Relaxed structures: amorphous Sb33Ge17S50

A learned potential made each cell by melting and quenching, and DFT then relaxed it at 0 K.

A cell of the glass, with its volume free (Ge17S49Sb32), relaxed in r2SCAN+rVV10:
98
Lattice="13.9107 0 0 0 13.9107 0 0 0 13.9107" pbc="T T T"
S 10.042 4.543 0.296
S 4.893 1.968 0.506
S 2.49 7.143 0.629
Sb 6.449 3.961 0.736
Sb 7.356 11.845 0.913
Ge 9.495 2.529 1.193
S 12.77 6.673 1.219
Sb 4.804 7.565 1.524
Sb 4.503 12.602 1.627
S 7.526 9.549 1.819
S 11.246 1.38 1.912
Ge 10.869 5.645 2.07
S 0.182 3.183 2.33
S 5.16 5.253 2.399
S 11.89 10.064 2.38
S 7.768 2.857 2.553
S 9.553 7.266 2.769
S 3.699 10.696 3.048
Sb 0.45 7.445 3.11
S 1.919 0.104 3.317
Ge 12.258 2.692 3.431
Sb 12.003 12.254 3.58
Sb 9.167 13.014 3.648
S 5.565 13.729 3.616
Sb 1.688 4.706 3.718
S 10.966 4.428 3.925
Ge 10.979 8.7 3.871
Sb 1.754 11.657 4.248
Ge 3.669 0.261 4.688
Sb 7.396 10.89 4.678
S 12.604 7.437 4.805
Sb 4.077 8.131 4.932
S 12.283 1.39 5.266
Ge 9.53 9.613 5.616
S 3.792 2.205 5.725
S 0.197 4.401 5.65
S 1.956 9.057 5.841
S 3.546 5.895 5.871
S 12.671 11.629 5.884
S 3.017 12.585 6.192
Sb 6.242 1.944 6.294
Sb 0.546 2.038 6.35
Sb 9.167 13.541 6.459
Sb 9.42 3.346 6.713
Sb 8.639 7.375 6.701
S 5.348 9.186 6.693
S 7.192 12.09 6.849
Sb 6.833 4.65 7.156
Sb 10.948 5.76 7.308
Sb 10.716 11.246 7.332
Sb 1.575 6.373 7.396
Ge 3.317 9.967 7.66
S 12.115 8.604 8.225
S 2.532 4.046 8.292
S 13.221 2.577 8.456
Sb 6.658 0.956 8.933
S 3.131 7.695 8.933
S 9.589 2.567 9.062
Sb 8.141 8.957 9.067
Sb 0.134 9.758 9.179
Sb 11.07 0.58 9.341
Ge 4.467 4.958 9.374
S 2.4 0.378 9.537
Sb 4.578 13.008 9.482
Ge 0.785 3.739 9.718
Ge 7.81 5.28 9.713
S 13.775 5.795 9.739
Sb 10.439 5.423 10.11
S 6.754 7.258 10.119
S 13.061 11.825 10.231
Ge 5.492 2.858 10.358
Sb 10.659 8.29 10.384
S 2.515 10.948 10.62
S 9.532 13.006 10.736
Ge 2.685 7.599 11.206
S 7.156 3.961 11.42
S 11.792 1.582 11.489
S 3.487 5.481 11.525
Sb 0.008 7.712 11.511
Sb 4.474 9.555 11.58
Ge 2.339 0.917 11.691
S 0.971 2.796 11.747
S 5.265 13.248 11.873
Sb 11.774 10.906 12.129
Ge 4.654 1.501 12.236
Ge 10.375 0.209 12.481
S 7.358 10.748 12.572
Ge 1.771 11.313 12.658
S 9.617 7.817 13.02
S 5.958 7.425 13.247
S 1.266 13.431 13.152
Sb 13.497 5.038 13.277
S 0.018 10.039 13.304
S 8.637 1.23 13.487
Ge 7.803 8.79 13.594
S 3.53 10.331 13.742
Sb 2.338 4.797 13.802
S 11.459 12.759 13.833

A cell of the glass, with its volume free (Ge17S51Sb34), relaxed in r2SCAN+rVV10:
102
Lattice="14.2206 0 0 0 14.2206 0 0 0 14.2206" pbc="T T T"
S 11.106 0.392 0.082
Sb 10.85 7.982 0.245
S 4.1 1.052 0.392
S 8.502 5.691 0.415
S 7.762 12.8 0.422
Sb 1.984 2.292 0.526
S 13.206 7.193 0.521
Sb 3.318 12.959 0.515
S 7.963 1.899 0.568
S 3.226 4.432 0.708
Sb 6.775 3.982 0.823
S 1.055 10.286 0.987
Ge 13.699 11.925 1.464
Sb 10.201 2.097 1.623
S 2.046 7.41 2.257
Sb 7.964 11.231 2.27
S 13.526 1.099 2.413
S 4.269 10.241 2.393
Ge 2.369 5.231 2.601
S 5.725 7.03 2.585
S 11.217 5.466 2.731
S 10.283 12.24 2.812
S 2.427 13.283 2.831
S 0.387 4.391 2.995
Ge 3.91 8.192 3.172
S 10.946 8.896 3.192
S 7.057 3.883 3.335
Sb 1.324 2.071 3.397
Ge 12.159 10.818 3.391
Sb 12.718 7.138 3.595
S 6.671 12.838 3.605
Ge 2.986 11.379 3.837
Sb 9.805 0.277 3.937
Ge 5.617 5.393 4.073
S 1.066 10.249 4.239
S 3.544 4.618 4.406
Sb 12.597 0.335 4.585
Sb 9.655 5.638 4.786
S 6.93 9.536 4.927
S 9.86 3.168 5.227
S 3.476 8.157 5.357
Sb 12.325 3.071 5.499
Ge 6.183 11.658 5.477
S 12.288 10.867 5.719
S 11.756 6.444 5.848
S 3.961 11.725 5.783
S 6.328 6.091 6.087
Ge 5.554 8.207 6.112
Ge 0.228 11.089 6.115
Sb 6.791 1.032 6.686
S 1.008 13.109 6.722
S 4.319 0.847 6.792
Sb 9.532 9.056 6.759
Sb 9.503 12.036 6.811
S 0.693 4.947 7.277
Sb 4.44 3.447 7.811
Sb 8.87 4.983 7.863
Sb 6.922 12.608 7.866
S 0.677 10.001 8.015
Sb 12.025 2.147 8.186
S 5.485 8.916 8.177
Sb 13.153 6.549 8.262
Sb 0.564 2.785 8.514
Ge 2.121 6.733 8.528
Ge 7.704 8.541 8.605
Ge 1.521 11.998 8.608
S 11.047 8.792 8.702
Sb 11.036 12.644 9.14
Sb 6.893 2.539 9.191
S 3.659 11.806 9.195
Sb 3.516 1.166 9.261
Sb 11.261 4.622 9.397
S 4.094 5.619 9.355
S 7.832 6.515 9.556
S 8.006 10.153 10.152
S 0.452 13.12 10.178
S 0.592 6.439 10.296
Ge 10.357 10.242 10.33
S 5.55 0.765 10.461
Sb 8.855 13.766 10.603
S 3.011 8.716 10.754
S 9.662 1.794 11.209
Sb 0.021 3.789 11.197
Ge 3.262 10.914 11.237
S 13.334 1.388 11.618
S 2.442 3.022 11.67
Sb 4.13 4.78 11.654
Sb 13.244 10.002 11.808
Ge 1.032 11.853 11.969
S 10.681 7.198 12.092
Sb 6.068 8.897 12.119
Sb 9.533 5.058 12.44
S 5.151 11.22 12.361
Ge 11.421 1.833 12.611
Sb 2.651 7.227 12.729
Sb 9.011 11.491 12.94
S 11.509 3.91 13.46
S 1.184 13.478 13.546
Ge 0.361 8.706 13.731
S 7.872 9.347 13.736
S 4.664 7.897 13.927
Sb 11.706 10.802 14.027

A cell of the glass, with its volume free (Ge17S49Sb32), relaxed in r2SCAN+rVV10:
98
Lattice="13.9717 0 0 0 13.9717 0 0 0 13.9717" pbc="T T T"
S 4.665 11.996 0.003
Ge 11.162 5.712 0.11
S 8.656 8.899 0.098
Sb 3.511 4.894 0.156
Sb 1.96 7.292 0.502
S 11.903 7.823 0.552
Ge 3.589 0.039 0.682
Sb 13.581 2.421 0.671
Sb 7.612 5.721 0.851
Sb 9.751 11.978 1.271
S 1.644 13.308 1.407
Sb 7.006 0.066 1.704
S 5.11 8.09 1.743
S 9.879 5.132 1.836
Sb 10.519 2.046 2.013
S 4.789 0.914 2.34
S 8.068 2.175 2.281
Sb 0.23 5.809 2.316
Sb 1.661 3.293 2.441
S 11.153 13.627 2.362
Sb 4.452 5.904 2.793
S 6.714 4.961 2.978
Sb 10.767 10.059 3.229
Sb 0.899 9.158 3.321
S 2.95 10.592 3.35
S 6.755 10.707 3.443
Sb 8.247 8.64 3.507
Ge 4.852 9.421 3.498
S 1.658 7.001 4.083
S 13.956 0.044 4.308
Ge 0.09 2.312 4.424
S 7.759 0.003 4.57
Sb 11.446 2.55 4.91
S 12.195 6.708 4.955
S 10.286 11.418 5.245
S 5.031 8.18 5.321
S 4.502 12.696 5.373
S 4.804 2.557 5.619
S 0.057 9.84 5.672
S 8.533 8.29 5.903
Sb 10.702 5.045 6.005
Sb 7.403 1.908 6.082
Sb 6.764 12.235 6.054
S 1.325 2.884 6.196
Ge 12.454 8.422 6.409
Sb 13.03 13.337 6.474
Ge 10.227 9.616 6.574
Sb 3.63 9.554 6.817
S 3.135 5.597 6.917
Ge 4.12 0.422 6.953
Sb 10.377 0.837 7.392
Ge 4.438 3.871 7.445
S 6.509 0.326 7.771
S 12.5 4.528 7.765
Sb 0.684 1.253 7.906
S 6.428 4.366 8.338
S 5.507 10.468 8.31
S 13.397 7.772 8.378
Ge 12.313 2.334 8.542
S 9.54 10.498 8.541
S 9.934 6.822 8.554
Sb 3.862 7.254 8.624
S 2.238 11.908 8.604
S 3.604 2.596 9.091
S 13.046 13.087 9.635
Sb 12.057 6.139 9.728
Ge 4.092 11.458 9.693
Ge 9.443 8.62 9.773
Sb 1.667 8.767 9.889
Sb 9.166 0.379 10.092
S 8.878 2.85 10.204
Ge 1.292 13.195 10.437
Sb 5.593 3.276 10.454
S 7.491 7.917 10.598
S 4.718 13.389 10.601
S 12.334 2.71 10.743
Sb 1.862 4.805 10.916
S 11.253 8.787 11.112
S 3.759 9.773 11.25
Sb 11.759 0.363 11.434
Sb 4.466 5.771 11.512
S 7.534 11.34 11.63
Sb 0.566 7.079 11.948
Sb 1.156 1.608 12.217
S 9.894 5.61 12.243
S 0.901 11.518 12.179
Ge 6.006 12.814 12.333
Ge 9.079 3.454 12.368
Sb 6.716 9.212 12.516
S 3.476 1.538 13.014
S 6.93 0.638 13.144
Ge 10.697 9.204 13.237
S 10.343 1.955 13.325
Ge 2.627 10.463 13.331
S 7.104 3.764 13.368
S 11.494 11.239 13.598
Ge 0.065 13.323 13.647
S 13.1 4.671 13.668

A cell of the glass, with its volume free (Ge17S51Sb34), relaxed in r2SCAN+rVV10:
102
Lattice="14.1328 0 0 0 14.1328 0 0 0 14.1328" pbc="T T T"
Ge 4.988 5.866 0.042
S 3.666 4.073 0.09
S 12.623 8.542 0.13
Ge 1.815 11.992 0.094
Ge 10.308 11.18 0.404
S 11.915 5.484 0.465
S 4.019 12.368 0.493
Sb 9.802 4.202 0.827
Sb 6.763 9.631 0.924
Sb 2.109 1.119 1.023
S 7 2.999 1.093
S 11.373 13.165 1.14
Sb 8.845 7.644 1.16
S 11.203 2.171 1.286
S 8.218 11.61 1.326
Sb 7.626 0.638 1.428
Sb 14.12 3.081 1.417
Sb 1.418 7.355 1.388
S 5.839 6.41 1.961
S 0.74 11.558 2.034
Sb 2.425 4.719 2.101
Sb 11.184 9.062 2.081
Ge 11.828 6.453 2.51
S 3.067 8.604 2.789
Ge 1.148 13.603 2.9
S 14.024 6.455 3.39
Sb 9.4 1.455 3.679
S 13.48 2.706 3.737
Sb 11.006 13.189 3.657
Sb 8.218 6.977 3.905
Ge 13.357 0.465 4.13
Sb 10.282 4.853 4.063
Sb 4.331 5.713 4.136
Sb 5.931 0.123 4.303
S 2.785 13.108 4.389
S 5.605 3.62 4.472
Sb 13.705 8.791 4.493
S 6.283 9.723 4.607
Sb 7.664 11.79 4.636
S 9.869 8.472 5.1
Sb 2.399 8.74 5.13
Sb 3.862 1.997 5.258
S 2.223 4.959 5.472
S 7.928 0.771 5.594
Ge 1.914 11.384 5.582
S 13.766 11.497 5.558
Ge 10.849 6.602 5.959
S 14.049 0.833 6.238
Sb 13.248 7.243 6.869
Sb 7.136 9.069 6.908
S 7.951 11.414 7.077
Sb 4.951 11.898 7.222
S 11.018 13.017 7.184
Sb 6.589 4.009 7.374
S 5.219 6.117 7.521
Sb 13.478 13.001 7.561
S 2.447 11.807 7.72
Sb 2.89 5.109 7.807
S 9.765 5.949 7.848
Sb 4.217 2.498 8.092
S 11.843 8.934 8.076
S 5.173 9.653 8.231
S 11.484 2.092 8.351
Ge 10.706 0.143 9.05
S 5.425 13.537 8.977
Ge 10.372 7.618 9.229
S 13.551 4.689 9.253
S 0.987 1.601 9.435
S 8.622 0.497 9.731
S 7.205 4.333 9.825
S 8.582 8.714 9.889
S 2.53 8.419 10.081
Sb 11.328 3.794 10.151
Sb 7.347 12.518 10.175
Ge 11.077 11.189 10.266
Sb 5.911 6.277 10.412
Sb 13.59 7.569 10.373
S 12.036 13.346 10.588
Ge 1.967 10.672 10.85
Sb 1.789 13.922 10.845
S 3.725 5.132 10.941
Sb 0.599 3.428 11.041
S 11.322 6.857 11.113
S 13.039 10.047 11.114
S 4.241 11.156 11.246
Ge 2.644 6.945 11.705
S 3.765 0.785 11.905
S 12.599 2.715 12.011
S 9.693 11.373 12.213
Ge 8.995 8.971 12.28
S 0.545 6.494 12.378
Ge 4.613 12.925 12.499
S 6.79 13.36 12.465
S 6.762 9.423 12.63
S 9.322 3.265 12.692
Ge 6.885 3.043 12.846
S 6.771 5.561 12.833
S 1.449 10.019 13.216
Sb 0.242 13.978 13.322
Ge 13.152 10.601 13.399
S 3.744 7.672 13.554
Sb 10.031 0.76 13.764

A cell of the glass, with its volume free (Ge17S49Sb32), relaxed in r2SCAN+rVV10:
98
Lattice="13.9174 0 0 0 13.9174 0 0 0 13.9174" pbc="T T T"
S 9.32 9.437 0.056
Sb 10.533 12.349 0.202
Sb 12.605 4.659 0.402
Sb 1.86 7.65 0.469
S 5.896 11.148 0.643
Sb 2.3 3.694 0.714
Ge 10.582 1.936 1.127
S 5.983 4.139 1.333
S 11.862 0.147 1.372
Sb 12.299 10.255 1.381
S 2.34 10.665 1.483
S 8.463 1.671 1.767
S 0.648 5.045 1.942
Sb 5.175 6.428 1.89
Sb 0.463 12.17 1.963
S 11.651 3.431 2.365
S 10.312 7.018 2.406
S 4.872 0.998 2.476
S 8.963 12.218 2.506
Sb 8.801 9.027 2.586
S 1.335 1.378 2.988
S 13.372 8.454 3.129
Ge 5.199 3.083 3.184
Sb 8.247 4.693 3.253
Ge 3.269 9.587 3.333
Ge 10.621 10.892 3.42
S 6.848 6.699 3.739
Ge 3.175 0.24 3.822
S 3.454 4.396 3.787
Sb 8.531 0.392 3.895
Sb 11.707 6.909 4.406
Ge 0.993 9.567 4.419
S 0.314 11.756 4.367
Ge 1.999 2.85 4.545
Ge 3.523 11.752 4.622
Sb 11.302 0.752 4.749
S 6.803 3.216 4.699
S 5.725 12.23 5.024
S 9.799 4.881 5.328
S 3.31 1.48 5.748
S 0.308 3.674 5.655
Sb 7.73 9.94 5.69
Sb 11.355 11.979 5.847
S 4.15 8.476 6.07
Sb 10.209 8.596 6.454
S 0.412 8.944 6.522
S 2.811 11.931 6.763
Sb 8.683 12.39 6.87
Sb 8.672 6.169 7.124
S 13.642 0.727 7.234
S 8.203 1.999 7.327
Sb 10.682 2.025 7.311
Ge 2.396 8.305 7.394
Sb 5.153 12.234 7.447
Ge 1.2 2.484 7.613
Sb 13.628 5.931 7.702
S 2.183 6.108 7.838
Sb 5.848 9.365 7.854
S 10.472 5.52 8.66
S 10.637 0.065 8.859
S 13.736 11.818 8.962
S 13.444 3.824 9.097
S 5.53 2.168 9.166
S 2.656 9.437 9.305
Sb 8.241 10.972 9.31
Sb 10.539 9.429 9.359
Ge 7.798 1.15 9.464
Sb 13.031 0.195 9.563
Ge 6.756 4.285 9.576
S 13.283 7.442 9.644
S 2.5 0.316 9.87
S 2.924 3.897 10.132
S 8.716 3.146 10.425
S 7.799 7.275 10.637
Sb 10.244 6.884 10.728
Sb 3.389 7.578 10.844
Sb 12.893 10.549 10.866
Ge 0.866 4.191 10.955
Sb 3.992 1.902 11.101
Ge 0.879 6.652 11.128
S 4.816 11.688 11.08
Sb 2.416 12.285 11.385
S 5.777 4.603 11.728
S 12.085 12.557 11.931
Sb 8.49 13.005 11.938
Ge 7.201 6.104 12.486
S 3.043 9.086 12.742
Ge 8.326 2.997 12.773
Sb 7.335 10.236 12.766
S 6.592 0.376 12.895
S 10.633 2.372 12.89
Sb 0.19 2.551 12.935
S 13.747 7.381 12.981
Ge 5.118 12.646 13.115
S 8.995 5.226 13.369
S 3.104 5.72 13.374
S 3.075 13.463 13.494
S 6.23 7.576 13.868

A cell of the glass, with its volume free (Ge17S51Sb34), relaxed in r2SCAN+rVV10:
102
Lattice="14.1155 0 0 0 14.1155 0 0 0 14.1155" pbc="T T T"
Sb 7.001 1.761 0.234
Sb 8.362 12.635 0.158
S 9.342 8.472 0.331
S 3.664 10.57 0.366
S 11.852 0.282 0.576
Ge 2.285 2.941 0.64
Ge 7.206 9.14 0.568
Sb 2.27 12.968 0.633
S 14.112 11.743 0.664
Sb 5.56 4.247 0.794
Ge 11.711 2.495 1.041
S 1.048 4.676 1.44
S 9.61 3.079 1.493
S 7.106 11.091 1.598
S 3.971 2.631 2.031
S 6.129 7.788 1.977
S 0.854 8.582 2.012
S 11.56 9.848 2.335
Sb 7.535 5.824 2.379
Ge 13.739 10.411 2.42
Sb 10.683 13.398 2.577
S 6.966 1.148 2.661
S 12.796 2.785 2.975
Ge 9.148 1.453 3.071
S 3.064 11.555 3.248
S 0.849 0.301 3.397
S 3.929 6.033 3.575
Sb 3.51 9.055 3.796
Ge 12.734 0.646 3.893
Ge 5.946 5.3 4.435
S 8.691 9.401 4.529
Ge 10.897 9.692 4.482
S 13.914 11.118 4.535
Ge 1.512 12.564 4.452
Sb 2.108 4.737 4.639
S 0.65 6.577 4.742
Sb 10.527 4.637 5.018
S 7.941 13.086 5.027
S 5.534 9.475 5.194
Ge 6.621 3.038 5.436
S 11.998 7.985 5.36
Sb 5.48 12.796 5.364
Sb 4.492 1.391 5.636
Sb 9.337 2.108 5.672
S 10.97 11.56 5.718
Ge 8.737 11.221 5.89
Sb 1.904 8.612 6.242
Sb 13.007 3.739 6.266
Sb 6.113 7.383 6.345
S 2.466 12.888 6.401
Sb 12.132 0.996 6.473
S 9.46 5.934 6.853
Sb 3.449 6.314 6.899
S 1.701 2.345 7.502
Ge 12.457 8.574 7.493
S 6.343 3.996 7.562
S 7.942 10.842 7.921
Sb 13.806 10.859 8.023
S 3.421 9.854 8.059
Sb 1.121 0.031 8.231
Ge 8.379 4.584 8.232
Sb 5.863 12.191 8.216
Sb 0.114 6.848 8.402
Sb 4.755 1.588 8.548
S 6.836 0.286 8.717
S 10.568 8.612 8.712
S 9.543 2.791 8.867
Sb 12.569 4.534 9.014
Sb 5.101 8.444 9.043
S 11.963 12 9.185
S 3.328 13.725 9.324
S 3.684 6.441 9.354
Sb 1.087 3.429 9.661
S 7.839 6.092 9.794
Sb 0.636 9.141 10.204
Ge 11.186 10.168 10.19
S 0.259 1.331 10.652
S 6.789 2.738 11.228
Sb 9.276 2.893 11.357
S 9.386 10.621 11.38
S 9.341 0.423 11.535
Sb 6.214 5.106 11.461
S 12.791 9.553 11.626
Ge 2.363 0.91 11.81
S 11.065 6.396 11.76
Sb 4.512 10.789 12.146
Sb 8.929 7.605 12.171
Sb 6.338 13.086 12.211
Sb 11.527 13.698 12.228
S 2.116 12.697 12.283
S 0.115 6.422 12.484
S 6.262 8.99 12.637
S 2.821 3.924 12.776
S 7.861 5.496 13.225
S 12.418 3.454 13.298
Ge 10.546 11.244 13.351
Ge 1.828 5.698 13.708
S 5.005 0.355 13.773
Sb 12.221 5.886 13.816
S 3.273 7.332 13.901
Sb 1.637 9.223 13.854
S 1.106 1.203 14.08
